Relaxed structures: amorphous SiO2/HfO2 with an oxide layer of 50% Al and 50% Be

Each slab has the added oxide between SiO2 below and HfO2 above. Learned potentials melted, quenched and relaxed it. DFT then relaxed only its middle, for up to 12 steps.

A slab (Al4Be4Hf24O106Si24), relaxed in r2SCAN:
162
Lattice="10.5 0 0 0 10.5 0 0 0 28" pbc="T T F"
O 7.074 5.351 5.211
O 8.519 3.264 5.282
O 4.987 6.878 5.371
O 9.658 9.838 5.403
O 0.181 1.954 5.551
O 5.812 2.971 5.65
O 0.359 4.674 5.563
O 2.232 6.563 5.641
O 10.15 7.222 5.574
O 3.707 4.437 5.686
O 7.643 7.976 5.652
Si 7.146 3.866 5.88
Si 6.57 6.749 5.862
Si 9.993 3.36 5.974
Si 3.713 6.039 6.034
Si 0.732 6.16 6.143
Si 9.18 8.419 6.079
Si 0.029 0.477 6.202
O 3.584 1.677 6.294
Si 4.358 3.107 6.383
O 1.559 10.446 6.411
Si 2.772 0.63 7.253
O 7.267 3.893 7.505
O 6.54 6.491 7.45
O 9.779 0.637 7.647
O 9.819 3.483 7.585
O 3.912 6.239 7.638
O 9.44 8.628 7.698
O 0.684 6.24 7.773
O 3.672 9.899 7.855
O 4.418 3.445 7.954
O 2.139 1.494 8.481
Si 8.556 4.02 8.459
Si 5.299 6.483 8.462
Si 9.726 9.904 8.723
O 8.817 5.601 8.783
Si 10.324 6.19 9.138
O 5.151 7.964 9.128
Si 4.074 9.181 9.249
Si 4.663 3.799 9.5
O 5.454 5.246 9.526
O 0.544 10.224 9.621
O 8.442 9.92 9.697
O 8.366 3.103 9.772
Si 1.349 1.13 9.862
O 0.253 7.546 9.931
O 2.713 8.615 9.859
O 0.387 2.409 10.066
O 4.672 10.392 10.117
O 5.396 2.517 10.176
O 3.274 4.035 10.326
O 0.217 5.097 10.293
Si 9.474 2.551 10.807
Si 1.657 7.836 10.797
Si 5.318 1.093 10.966
O 2.426 6.417 11.116
Si 8.211 10.433 11.219
O 2.168 0.978 11.253
O 6.77 0.593 11.37
O 9.214 1.162 11.515
Si 2.912 4.974 11.598
Si 0.024 4.936 11.874
O 9.551 3.605 12.049
O 1.32 8.564 12.131
O 4.497 1.278 12.345
O 1.521 4.349 12.346
O 8.563 9.335 12.305
Si 2.932 1.099 12.696
O 4.034 4.905 12.711
O 9.912 5.848 12.992
Be 1.275 9.467 13.296
O 2.489 2.319 13.637
Be 1.393 3.311 13.558
O 2.645 10.287 13.644
O 6.995 4.732 13.687
Si 8.988 9.579 13.876
O 0.063 9.757 14.129
Hf 8.855 4.463 14.196
Hf 5.184 5.113 14.299
O 8.21 0.39 14.456
O 0.226 3.247 14.547
O 8.399 8.245 14.558
O 4.861 6.95 14.757
Be 3.046 0.043 15.197
O 8.217 3.159 15.734
O 8.914 5.701 15.674
O 4.444 10.046 15.65
Al 8.203 1.396 15.843
O 4.664 4.061 15.889
O 1.886 0.618 16.08
Be 5.946 10.154 16.089
Hf 0.996 2.445 16.271
Hf 8.216 7.607 16.338
Hf 4.437 8.064 16.321
O 1.745 4.388 16.462
O 6.426 8.703 16.455
O 6.683 0.889 16.692
O 9.804 1.103 16.779
O 6.783 6.005 16.979
O 3.346 6.33 17.022
O 9.796 8.637 16.981
O 2.556 8.685 17.066
Hf 8.255 4.587 17.429
Hf 0.884 9.7 17.358
Hf 3.663 4.341 17.525
Al 0.685 4.966 17.73
O 10.25 3.442 17.807
O 2.405 2.559 17.905
O 9.813 6.025 17.911
O 7.81 2.792 18.392
O 4.713 8.044 18.443
Hf 6.297 1.46 18.634
O 4.792 2.859 18.627
Hf 2.791 7.24 18.727
O 8.053 7.888 18.694
Hf 9.541 1.659 18.761
Hf 6.331 6.847 18.771
O 0.772 0.432 18.996
Al 3.415 1.755 19.044
Al 9.767 7.478 18.967
O 0.917 8.172 18.962
O 1.66 5.444 19.059
O 4.548 5.527 19.146
O 4.531 0.39 19.162
O 8.056 0.387 19.188
O 7.749 5.289 19.245
O 2.818 1.503 20.798
O 6.323 1.5 20.798
O 9.82 1.503 20.801
O 2.817 6.754 20.8
O 6.322 6.75 20.795
O 9.823 6.751 20.795
O 2.821 4.224 20.995
O 6.321 4.223 20.988
O 9.822 4.223 20.997
O 2.82 9.475 20.997
O 6.322 9.472 20.991
O 9.82 9.474 20.992
Hf 1.069 0.089 21.284
Hf 4.572 0.087 21.28
Hf 8.071 0.089 21.282
Hf 1.071 5.339 21.284
Hf 4.571 5.338 21.279
Hf 8.072 5.337 21.278
Hf 2.821 2.751 22.384
Hf 6.321 2.752 22.381
Hf 9.82 2.751 22.388
Hf 2.82 8.002 22.385
Hf 6.321 8 22.381
Hf 9.82 8.001 22.381
O 1.071 1.457 22.759
O 4.57 1.455 22.753
O 8.071 1.457 22.758
O 1.071 3.9 22.811
O 4.572 3.897 22.806
O 8.067 3.899 22.808
O 1.069 6.706 22.758
O 4.573 6.704 22.754
O 8.072 6.706 22.751
O 1.068 9.149 22.809
O 4.572 9.146 22.808
O 8.07 9.148 22.808

A slab (Al4Be4Hf24O106Si24), relaxed in r2SCAN:
162
Lattice="10.5 0 0 0 10.5 0 0 0 28" pbc="T T F"
O 1.726 0.815 5.335
O 8.563 4.352 5.388
O 4.494 1.259 5.533
O 8.873 7.211 5.468
O 9.904 9.843 5.456
O 7.326 1.817 5.658
O 9.898 2.016 5.693
O 2.766 3.223 5.716
O 5.592 3.574 5.94
Si 0.227 0.651 5.997
Si 2.967 1.622 6.027
Si 8.208 5.837 6.044
O 6.58 5.995 5.997
Si 8.563 2.838 6.074
Si 5.797 2.002 6.201
O 1.761 5.754 6.22
Si 9.53 8.482 6.283
Si 2.728 4.519 6.669
Si 5.654 4.928 6.805
O 0.451 7.987 6.837
O 4.114 5.325 6.931
Si 1.43 6.865 7.371
O 8.553 8.902 7.497
O 0.432 0.506 7.612
O 2.876 1.287 7.621
O 8.64 5.703 7.615
O 8.455 3.114 7.688
O 5.712 1.647 7.772
O 2.737 7.598 8.002
O 2.188 3.916 8.085
O 6.353 4.644 8.252
Si 7.969 4.474 8.462
Si 1.719 0.686 8.596
O 0.811 6.047 8.623
O 5.144 7.533 8.931
O 6.681 10.021 8.915
Si 8.082 9.222 8.994
Si 5.706 0.761 9.141
O 1.989 9.752 9.223
Si 1.866 4.967 9.265
Si 3.611 7.241 9.303
O 7.681 7.729 9.54
O 4.306 0.128 9.687
O 3.197 5.75 9.772
O 1.296 1.584 9.904
O 8.514 4.537 9.967
Si 6.218 7.515 10.163
O 9.064 9.752 10.186
Si 3.118 9.771 10.384
O 6.181 1.603 10.451
O 1.386 4.088 10.475
O 3.335 8.199 10.616
O 5.968 6.107 10.864
O 6.01 8.66 11.303
Si 1.253 1.129 11.461
Si 8.769 4.131 11.529
O 2.474 0.073 11.647
O 8.717 2.541 11.624
O 4.213 2.892 11.59
Si 5.332 1.768 11.82
Si 9.246 9.848 11.815
O 10.452 0.404 12.008
Si 1.154 4.068 12.036
O 10.19 4.628 12.202
O 1.331 2.448 12.508
O 7.789 4.858 12.538
Al 6.411 5.811 12.458
O 4.805 0.408 12.638
O 9.761 8.508 12.622
O 7.978 10.471 12.611
Al 3.884 3.989 12.895
Al 8.015 1.719 12.96
O 2.285 4.761 12.95
O 6.29 2.201 13.109
Hf 5.596 8.908 13.201
O 5.241 4.907 13.408
O 3.781 8.269 13.557
O 6.41 7.094 13.726
Si 10.199 8.113 14.149
O 3.659 2.878 14.222
O 0.525 6.662 14.181
O 8.734 2.194 14.455
Hf 4.836 1.284 14.614
Hf 2.509 7.433 14.757
O 0.933 9.014 14.806
Hf 1.705 2.537 14.916
O 5.969 10.039 14.877
O 8.957 8.066 15.142
Hf 5.945 5.613 15.238
O 2.936 0.836 15.34
O 10.316 4.123 15.294
Be 0.4 5.575 15.341
O 3.848 6.04 15.387
Si 8.826 3.388 15.531
O 7.566 4.417 15.554
O 0.432 1.227 15.799
Be 6.815 0.323 15.921
O 6.176 1.754 16.042
O 2.914 8.565 16.345
O 2.297 3.483 16.412
O 1.441 6.125 16.448
O 6.685 7.036 16.511
Hf 1.731 10.228 16.508
O 8.094 10.331 16.572
Al 9.473 0.915 16.829
O 8.751 2.561 16.994
O 5.262 4.679 17.031
Hf 8.213 8.29 16.989
Hf 3.211 5.038 17.14
Be 4.028 8.314 17.383
O 4.898 9.55 17.625
O 9.529 7.027 17.715
O 10.434 10.155 17.716
Hf 6.39 2.897 17.874
O 4.166 6.903 18.004
O 4.535 2.235 18.075
O 2.319 0.339 18.408
Hf 6.07 6.41 18.409
Hf 0.777 6.639 18.397
O 7.045 4.691 18.843
O 2.04 5.051 18.802
O 7.188 8.061 18.817
O 1.584 8.36 18.85
Hf 4.675 0.438 18.86
O 6.744 1.2 18.863
Be 0.962 9.895 18.921
O 0.602 3.006 20.491
O 5.851 3.006 20.497
O 0.6 6.508 20.492
O 5.849 6.509 20.497
O 0.599 10.006 20.492
O 5.848 10.007 20.498
O 3.13 3.007 20.691
O 8.379 3.008 20.694
O 3.128 6.507 20.691
O 8.377 6.51 20.695
O 3.127 10.008 20.692
O 8.376 10.008 20.695
Hf 2.016 1.258 20.975
Hf 7.266 1.258 20.983
Hf 2.017 4.755 20.976
Hf 7.267 4.758 20.981
Hf 2.015 8.257 20.976
Hf 7.263 8.259 20.984
Hf 4.602 3.006 22.081
Hf 9.854 3.007 22.079
Hf 4.6 6.506 22.082
Hf 9.853 6.508 22.079
Hf 4.599 10.007 22.082
Hf 9.852 10.007 22.079
O 0.647 1.258 22.447
O 0.648 4.755 22.447
O 0.648 8.258 22.45
O 3.455 1.258 22.504
O 5.896 1.257 22.454
O 8.707 1.258 22.508
O 3.456 4.757 22.506
O 5.897 4.756 22.452
O 8.709 4.76 22.507
O 3.455 8.257 22.503
O 5.896 8.257 22.457
O 8.708 8.259 22.508

A slab (Al4Be4Hf24O106Si24), relaxed in r2SCAN:
162
Lattice="10.5 0 0 0 10.5 0 0 0 28" pbc="T T F"
O 9.453 1.031 5.229
O 2.692 1.472 5.242
O 0.976 9.902 5.221
O 9.105 8.671 5.428
O 3.424 9.337 5.414
O 3.265 4.152 5.464
O 4.354 6.725 5.487
O 8.498 3.562 5.611
Si 9.963 10.041 5.741
Si 2.359 10.477 5.837
O 0.69 3.065 5.86
O 5.934 4.643 5.899
Si 9.647 2.476 6.024
Si 2.338 2.895 5.992
O 8.193 6.123 5.955
Si 4.397 5.188 6.102
Si 4.208 8.184 6.234
Si 7.524 4.675 6.339
O 5.645 8.907 6.513
Si 8.807 7.499 6.561
O 10.143 7.243 7.424
O 9.979 10.101 7.363
O 2.252 0.192 7.469
O 2.799 2.696 7.548
O 9.347 2.107 7.587
O 3.351 7.867 7.588
O 7.481 0.161 7.715
O 3.961 5.355 7.671
O 7.769 8.031 7.668
Si 6.704 9.219 7.698
O 7.533 4.379 7.926
Si 9.003 0.622 8.145
Si 2.952 1.328 8.413
Si 3.072 6.487 8.423
O 1.5 6.109 8.556
O 4.458 0.77 8.677
Si 0.134 6.889 8.928
O 5.947 9.182 9.1
Si 7.388 4.143 9.534
O 9.197 0.624 9.714
O 2.122 1.538 9.801
O 9.937 5.756 9.835
Si 4.977 10.235 9.829
O 3.72 6.66 9.866
O 0.049 8.186 9.918
O 6.919 5.6 10.044
O 6.401 2.959 10.072
O 8.768 3.652 10.266
O 3.823 9.297 10.486
O 0.872 3.698 10.768
Si 9.973 4.532 10.872
Si 4.175 7.758 10.946
O 5.717 0.567 10.97
Si 1.429 2.224 11.083
O 5.762 7.693 11.197
Si 9.198 0.686 11.313
Si 6.988 6.652 11.264
O 8.408 7.41 11.286
Si 6.376 1.984 11.409
Si 9.814 8.191 11.417
O 0.186 1.329 11.752
O 7.928 1.539 11.84
O 9.367 9.692 11.862
O 3.365 7.392 12.261
O 2.403 2.098 12.381
O 9.748 4.951 12.427
O 0.389 7.618 12.474
O 5.446 2.606 12.567
O 6.77 5.816 12.617
Al 1.967 7.955 13.097
O 2.071 9.664 13.441
Al 1.632 0.853 13.45
Hf 3.978 3.017 13.937
O 3.324 5.063 13.942
Si 9.369 4.878 14.018
O 7.231 8.094 14.012
Si 6.856 6.535 14.093
Be 4.012 6.45 14.221
O 8.987 3.365 14.361
O 7.891 0.291 14.524
O 8.237 5.833 14.629
O 3.069 1.038 14.69
O 0.476 1.166 14.746
O 2.879 7.579 14.654
O 5.419 6.412 14.774
O 0.213 5.323 14.918
O 2.125 3.224 15.014
Al 1.977 4.908 15.068
Al 7.06 9.387 15.083
Hf 3.336 9.527 15.198
Hf 8.99 1.646 15.26
O 5.159 3.185 15.399
O 5.309 9.838 15.502
Be 1.813 1.864 15.596
Be 0.275 5.638 16.505
O 1.824 5.531 16.728
O 7.512 9.351 16.844
O 7.316 1.973 16.921
O 2.304 9.351 16.879
O 9.762 1.384 17.05
O 1.905 1.624 17.122
O 7.072 5.098 17.072
Hf 5.88 3.56 17.221
Hf 5.984 0.242 17.371
O 9.91 6.171 17.609
Hf 0.608 0.075 17.759
O 10.207 8.707 17.801
O 4.823 1.751 17.904
O 4.071 4.059 18.055
Be 0.244 7.332 18.179
O 4.779 9.626 18.364
O 4.018 6.975 18.501
O 9.495 3.693 18.627
Hf 8.262 5.294 18.592
Hf 2.774 5.458 18.581
Hf 8.568 2.014 18.704
Hf 3.022 2.182 18.661
Hf 3.174 8.707 18.713
Hf 8.377 9.05 18.68
O 7.12 0.206 19.093
O 1.49 7.202 19.093
O 7.612 7.243 19.113
O 2.028 0.194 19.199
O 9.7 0.25 19.196
O 6.965 3.56 19.154
O 1.831 3.702 19.221
O 2.998 1.94 20.812
O 8.248 1.939 20.814
O 2.997 5.434 20.81
O 8.247 5.436 20.815
O 2.996 8.939 20.808
O 8.245 8.937 20.813
O 0.47 1.943 21.009
O 5.719 1.935 21.002
O 0.468 5.438 21.006
O 5.719 5.432 21.007
O 0.468 8.939 21.008
O 5.718 8.934 21.005
Hf 1.584 0.19 21.294
Hf 6.835 0.185 21.295
Hf 1.587 3.69 21.297
Hf 6.837 3.684 21.295
Hf 1.582 7.188 21.292
Hf 6.833 7.184 21.296
Hf 4.252 1.934 22.396
Hf 9.5 1.939 22.399
Hf 4.248 5.432 22.396
Hf 9.5 5.436 22.399
Hf 4.246 8.933 22.393
Hf 9.496 8.937 22.398
O 0.145 0.189 22.82
O 2.954 0.185 22.767
O 5.396 0.184 22.817
O 8.203 0.188 22.77
O 0.148 3.69 22.825
O 2.956 3.688 22.772
O 5.398 3.681 22.821
O 8.206 3.688 22.772
O 0.144 7.186 22.821
O 2.952 7.189 22.763
O 5.393 7.182 22.82
O 8.202 7.19 22.77

A slab (Al4Be4Hf24O106Si24), relaxed in r2SCAN:
162
Lattice="10.5 0 0 0 10.5 0 0 0 28" pbc="T T F"
O 9.097 1.572 5.177
O 8.231 4.339 5.266
O 7.171 6.848 5.267
O 8.261 9.441 5.323
O 0.413 10.182 5.566
Si 9.341 0.075 5.828
O 5.529 4.785 5.938
Si 7.1 5.345 5.948
O 3.192 10.084 5.918
Si 8.939 3.014 5.969
Si 7.196 8.347 5.955
O 5.653 8.899 5.973
O 5.599 0.946 6.152
O 2.897 3.779 6.391
O 10.487 3.394 6.48
Si 4.717 10.113 6.538
Si 1.708 10.411 6.55
O 1.726 1.472 6.989
O 7.702 2.66 6.993
Si 4.393 4.19 6.996
Si 1.526 3.075 7.054
Si 6.295 1.896 7.29
O 9.164 0.213 7.446
O 7.541 5.536 7.507
O 7.702 8.119 7.485
O 5.116 2.912 7.692
O 1.435 9.415 7.806
O 4.487 10.1 8.147
O 4.138 5.215 8.229
O 6.744 0.899 8.481
Si 7.386 6.855 8.451
O 1.603 3.578 8.587
Si 8.28 0.438 8.767
O 5.848 6.997 8.95
Si 1.533 9.248 9.388
Si 5.01 5.721 9.488
O 8.512 6.992 9.623
O 8.151 9.562 9.61
Si 4.013 0.043 9.659
O 2.372 0.071 9.839
O 8.926 1.488 9.846
O 2.563 8.09 9.815
O 4.453 1.575 9.969
Si 1.728 4.163 10.043
O 5.966 4.502 9.979
O 1.603 5.755 9.976
O 0.105 8.836 9.973
Si 9.059 8.407 10.289
O 3.17 3.751 10.652
O 4.115 6.266 10.71
Si 2.587 6.778 10.718
O 4.621 9.67 10.873
O 0.658 3.622 11.072
Si 3.949 2.474 11.191
Si 8.534 1.732 11.425
O 7.725 3.163 11.492
Si 6.461 4.15 11.49
O 8.915 8.342 11.877
O 7.8 0.486 12.107
O 5.262 3.069 12.072
O 6.502 5.502 12.289
O 2.124 6.887 12.262
O 3.307 1.63 12.383
O 9.833 2.006 12.354
O 6.3 8.496 12.395
Si 4.965 9.447 12.442
Si 0.205 3.354 12.583
Be 6.631 6.926 12.795
Al 7.883 9.373 12.805
O 3.72 8.721 13.231
O 5.398 0.23 13.306
O 10.084 4.66 13.254
Al 5.072 1.912 13.574
Si 2.522 7.685 13.597
O 1.301 2.869 13.709
Be 2.525 1.806 13.753
O 1.222 8.567 14.1
O 7.165 7.139 14.162
O 8.603 9.592 14.488
O 1.734 0.652 14.584
O 3.751 2.314 14.708
O 6.202 2.731 14.695
Be 7.678 3.166 14.844
O 2.988 6.72 14.812
O 8.849 2.104 14.871
Al 9.725 5.042 14.89
Be 1.853 9.736 15.024
O 8.054 4.605 15.119
Hf 0.413 1.99 15.413
O 9.488 6.732 15.385
Al 8.272 0.549 15.465
Hf 10.125 8.547 15.607
Hf 7.177 6.368 15.834
O 0.086 3.932 16.094
Hf 4.752 3.137 16.234
O 5.308 7.071 16.238
Si 2.899 6.111 16.328
O 9.82 0.366 16.398
O 3.449 4.605 16.411
O 1.551 9.098 16.394
O 6.909 0.681 16.51
O 1.305 6.152 16.7
O 6.197 4.525 16.836
O 1.408 1.533 17.207
O 7.387 8.024 17.176
O 4.302 1.717 17.612
O 10.042 8.246 17.647
O 3.324 7.022 17.682
Hf 5.196 7.936 17.945
Hf 0.258 4.855 17.984
O 8.868 5.413 17.997
O 8.474 2.438 18.178
Hf 1.633 8.176 18.217
O 3.467 9.452 18.325
Hf 6.884 1.059 18.402
Hf 10.11 1.232 18.365
Hf 2.808 0.78 18.49
Hf 7.187 4.473 18.523
Hf 8.388 8.427 18.747
O 8.64 10.353 18.784
O 0.507 3.039 18.997
O 6.145 6.396 18.977
O 6.146 9.675 18.963
O 0.943 10.11 19.015
O 6.093 2.86 19.056
O 0.799 6.463 19.091
O 2.142 1.157 20.633
O 7.394 1.164 20.64
O 2.144 4.66 20.634
O 7.394 4.654 20.64
O 2.144 8.158 20.638
O 7.393 8.159 20.639
O 4.866 1.16 20.829
O 10.115 1.158 20.829
O 4.866 4.658 20.833
O 10.116 4.66 20.831
O 4.867 8.158 20.834
O 10.115 8.159 20.832
Hf 0.731 2.909 21.115
Hf 5.984 2.909 21.125
Hf 0.732 6.41 21.121
Hf 5.981 6.408 21.123
Hf 0.731 9.909 21.119
Hf 5.981 9.91 21.12
Hf 3.394 1.157 22.218
Hf 8.647 1.158 22.223
Hf 3.394 4.657 22.221
Hf 8.647 4.658 22.224
Hf 3.395 8.157 22.222
Hf 8.646 8.158 22.223
O 2.1 2.909 22.588
O 4.542 2.906 22.647
O 7.351 2.912 22.603
O 9.795 2.908 22.644
O 2.1 6.409 22.596
O 4.542 6.407 22.647
O 7.351 6.41 22.596
O 9.793 6.408 22.647
O 2.1 9.913 22.593
O 4.541 9.908 22.644
O 7.351 9.912 22.593
O 9.793 9.909 22.647

A slab (Al4Be4Hf24O106Si24), relaxed in r2SCAN:
162
Lattice="10.5 0 0 0 10.5 0 0 0 28" pbc="T T F"
O 8.393 4.509 5.225
O 8.244 7.063 5.215
O 7.973 9.884 5.3
O 0.347 5.81 5.437
O 7.394 2.097 5.568
O 5.726 4.216 5.7
O 3.001 4.612 5.729
Si 9.213 5.822 5.752
O 9.852 1.128 5.904
Si 7.237 3.66 6.004
Si 8.248 0.815 6.076
O 0.649 3.451 6.147
Si 8.273 8.459 6.057
Si 1.443 4.853 6.24
O 4.195 2.248 6.337
Si 4.308 3.884 6.424
O 9.821 8.393 6.494
Si 0.405 1.994 6.784
O 1.873 1.411 7.034
O 1.326 9.439 7.304
Si 3.43 1.327 7.424
O 9.158 5.789 7.379
O 7.431 8.527 7.472
O 3.8 10.243 7.529
O 7.784 0.582 7.63
O 7.485 3.846 7.617
O 1.698 5.361 7.77
Si 0.031 8.687 7.896
O 4.382 4.26 8.028
O 3.086 7.684 8.091
O 10.147 2.132 8.179
Si 2.68 9.255 8.151
Si 8.338 4.94 8.475
Si 7.905 9.722 8.511
Si 1.965 6.646 8.71
O 0.535 7.417 8.767
O 9.495 9.501 8.84
O 3.798 1.893 8.896
Si 4.712 3.169 9.248
O 9.389 4.228 9.435
O 6.167 2.459 9.493
O 7.354 5.731 9.507
Si 9.78 2.696 9.711
O 2.551 9.496 9.722
O 7.021 10.207 9.775
O 2.424 6.211 10.162
Si 7.005 1.294 10.275
O 8.553 1.797 10.29
O 4.215 3.841 10.611
O 1.218 0.925 10.709
O 0.253 3.048 11.034
Si 7.599 6.393 10.979
O 8.98 7.143 11.025
Si 1.705 9.926 11.006
O 6.254 7.293 11.298
O 0.491 8.992 11.325
Be 10.328 7.643 11.472
O 6.297 1.145 11.723
Si 2.264 6.349 11.731
Si 1.163 2.021 11.886
Si 3.718 3.783 12.143
O 2.83 10.154 12.182
O 7.448 5.332 12.298
O 0.812 6.72 12.325
O 2.722 2.46 12.368
O 2.659 4.963 12.398
O 3.173 7.502 12.48
Si 6.169 7.899 12.804
Be 3.662 8.981 12.844
O 5.285 9.317 12.763
Si 5.944 0.392 13.099
O 4.931 3.996 13.139
O 7.616 8.405 13.212
O 0.799 1.314 13.321
Be 5.831 5.179 13.442
Si 8.224 5.175 13.765
O 4.759 1.153 13.888
O 9.094 3.861 13.869
O 5.544 6.782 13.856
O 7.208 0.3 14.035
Hf 2.835 0.667 14.068
Hf 1.829 7.496 14.201
O 8.915 6.496 14.325
O 0.375 8.755 14.346
O 3.167 9.227 14.378
O 6.83 4.89 14.686
Hf 8.89 8.454 14.69
Be 0.129 1.068 14.821
O 1.19 5.826 14.939
O 9.488 0.058 15.375
Al 9.147 3.306 15.505
O 1.494 0.523 15.626
O 0.127 2.435 15.637
Al 7.712 0.507 15.683
O 7.732 2.294 15.869
O 3.401 1.916 16.108
O 4.461 4.566 16.15
Hf 5.809 6.136 16.155
Hf 5.666 2.733 16.294
O 7.591 9.193 16.259
O 2.048 7.76 16.36
O 9.919 7.763 16.477
O 5.996 0.683 16.643
Al 1.609 2.454 16.555
O 5.057 8.079 16.581
Hf 0.713 9.429 16.554
O 9.442 4.557 16.707
Hf 0.671 5.9 16.813
O 1.801 4.183 17.025
O 7.534 6.588 16.966
O 6.638 4.181 17.284
Al 6.048 9.502 17.325
Hf 3.473 7.997 17.939
Hf 3.447 0.914 18.021
Hf 3.525 4.595 17.98
Hf 8.505 8.069 18.005
O 2.198 9.682 17.989
O 9.949 9.78 18.093
O 1.744 1.893 18.249
O 4.697 2.692 18.218
Hf 8.163 4.979 18.231
O 4.792 6.195 18.198
O 9.916 6.132 18.521
O 2.131 6.342 18.482
O 4.628 9.744 18.457
O 7.064 9.165 18.778
O 7.447 6.649 19.486
O 8.969 3.86 19.789
O 9.531 8.046 19.826
O 3.863 4.387 19.973
Hf 10.288 9.917 20.047
O 3.88 1.008 20.133
O 6.494 1.005 20.082
O 9.201 1.11 20.11
O 6.391 4.452 20.092
O 3.93 7.857 20.097
O 1.109 4.48 20.316
Hf 0.439 6.476 20.299
Hf 5.37 2.734 20.468
Hf 5.476 6.267 20.499
O 1.181 0.821 20.64
Hf 0.038 2.678 20.575
O 1.202 8.425 20.846
Hf 5.277 9.946 20.811
Hf 8.052 7.689 21.17
O 6.076 8.215 21.3
Hf 7.963 4.38 21.494
O 9.355 6.113 21.506
Hf 7.831 1.067 21.647
Hf 2.657 4.483 21.618
O 8.791 9.588 21.609
Hf 2.756 1.203 21.779
Hf 2.897 7.829 21.755
O 4.003 2.804 22.009
O 6.724 2.819 21.977
O 4.082 6.095 22.018
O 6.925 6.054 21.996
O 9.2 2.737 22.128
O 1.627 6.238 22.06
O 1.526 2.813 22.181
O 3.458 9.784 22.204
O 6.214 0.124 22.386

A slab (Al4Be4Hf24O106Si24), relaxed in r2SCAN:
162
Lattice="10.5 0 0 0 10.5 0 0 0 28" pbc="T T F"
O 4.413 2.258 5.19
O 3.94 5.146 5.24
O 2.058 3.404 5.379
O 4.41 7.723 5.494
O 1.858 6.798 5.649
O 5.436 10.142 5.582
O 2.868 0.084 5.651
Si 3.628 3.621 5.724
O 9.622 7.086 5.698
Si 4.308 0.776 5.939
O 0.536 1.276 5.888
O 7.02 7.79 5.856
Si 3.434 6.524 5.976
Si 5.616 8.594 6.145
O 0.703 9.109 6.069
O 10.113 3.799 6.22
Si 0.883 2.815 6.308
O 7.891 5.193 6.329
Si 0.564 7.515 6.326
Si 8.194 6.815 6.45
Si 1.424 10.497 6.387
O 8.135 2.381 7.041
Si 8.693 3.921 6.993
O 3.928 3.719 7.313
O 4.317 1.161 7.53
O 3.536 6.479 7.586
O 1.507 2.741 7.824
O 5.439 8.671 7.762
O 0.491 7.145 7.922
O 1.609 0.13 8.009
O 8.406 7.182 8.03
O 6.822 0.281 8.059
Si 7.302 1.797 8.325
Si 4.563 2.6 8.268
O 6.127 2.892 8.365
O 8.848 4.271 8.554
Si 1.221 1.483 8.812
Si 6.03 9.64 8.912
Si 9.74 7.282 8.969
Si 3.942 7.114 9.175
O 8.458 1.673 9.406
O 3.817 2.711 9.719
O 4.741 5.778 9.711
O 9.788 8.697 9.742
O 4.833 8.346 9.815
O 5.297 0.333 9.892
O 2.512 7.315 9.976
O 7.323 9.276 9.952
Si 8.688 4.733 10.103
O 9.656 6.061 10.094
O 0.968 1.472 10.308
O 7.207 5.207 10.513
Si 8.673 9.267 10.796
Si 8.471 1.823 10.994
Si 5.692 5.537 10.986
O 8.969 3.391 11.105
O 9.34 0.368 11.294
Si 4.023 2.974 11.336
Si 5.653 0.565 11.437
Si 2.148 7.859 11.484
O 1.317 9.259 11.491
O 7.049 1.45 11.638
Al 0.659 0.309 11.65
O 5.082 4.165 11.652
O 4.532 1.584 12.022
O 2.612 3.295 12.028
O 5.739 6.794 12.031
O 8.628 8.556 12.181
O 5.743 9.669 12.236
O 1.459 6.643 12.29
O 3.496 8.219 12.323
Si 5.067 8.198 12.534
O 0.901 1.401 12.934
Si 1.518 2.865 13.155
O 0.43 4.038 13.243
Be 8.979 8.203 13.59
Hf 0.708 5.857 13.948
O 10.422 7.826 14.082
O 5.24 8.273 14.194
O 2.252 2.75 14.635
O 7.862 7.741 14.564
Be 6.662 8.626 14.855
O 2.404 9.781 14.955
O 9.516 10.19 15.135
O 2.221 5.535 15.18
O 9.601 5.631 15.347
Be 8.423 6.667 15.477
Hf 0.622 9.087 15.477
Hf 4.21 9.46 15.619
Be 1.369 2.182 15.802
O 6.306 9.772 15.828
Hf 3.613 3.645 16.116
O 10.454 2.262 16.397
Al 9.492 0.774 16.503
O 4.92 2.308 16.481
O 4.411 5.391 16.667
O 0.784 7.475 16.827
O 3.821 7.945 16.762
O 2.306 2.3 17.014
Hf 2.462 6.368 17.043
O 8.087 6.713 16.978
O 0.548 10.394 17.1
O 7.875 1.131 17.219
Al 6.372 0.082 17.45
Hf 9.829 5.548 17.429
O 4.444 10.418 17.468
O 1.199 4.774 17.715
O 3.702 3.791 18.337
O 9.353 3.751 18.267
Hf 4.12 1.859 18.406
Hf 0.777 2.703 18.401
Al 4.918 5.184 18.424
O 6.35 4.04 18.488
O 6.351 9.123 18.498
Hf 7.661 2.698 18.646
Hf 7.859 7.763 18.662
Hf 4.33 8.383 18.739
O 9.351 9.028 18.687
O 3.333 6.427 18.881
Hf 0.659 9.761 18.947
O 6.057 1.284 19.024
O 2.504 9.038 18.981
O 9.949 1.244 19.106
O 5.917 6.616 19.089
O 2.302 1.275 19.189
O 9.427 6.404 19.166
O 0.825 2.569 20.754
O 4.326 2.567 20.751
O 7.826 2.567 20.751
O 0.825 7.82 20.761
O 4.324 7.818 20.756
O 7.83 7.816 20.759
O 4.328 0.041 20.948
O 0.827 0.042 20.951
O 7.831 0.04 20.951
O 0.827 5.294 20.953
O 4.326 5.293 20.952
O 7.829 5.291 20.951
Hf 2.578 1.156 21.236
Hf 6.08 1.154 21.236
Hf 9.579 1.156 21.238
Hf 2.577 6.408 21.244
Hf 6.078 6.405 21.242
Hf 9.578 6.407 21.245
Hf 0.826 3.82 22.34
Hf 4.327 3.817 22.337
Hf 7.827 3.817 22.337
Hf 0.827 9.072 22.344
Hf 4.328 9.07 22.34
Hf 7.83 9.07 22.342
O 2.579 2.525 22.707
O 6.077 2.526 22.705
O 9.574 2.524 22.71
O 2.583 7.776 22.716
O 6.075 7.777 22.711
O 9.575 7.774 22.719
O 2.576 4.966 22.767
O 6.077 4.966 22.765
O 9.577 4.965 22.767
O 2.577 10.218 22.764
O 6.079 10.218 22.763
O 9.58 10.216 22.767
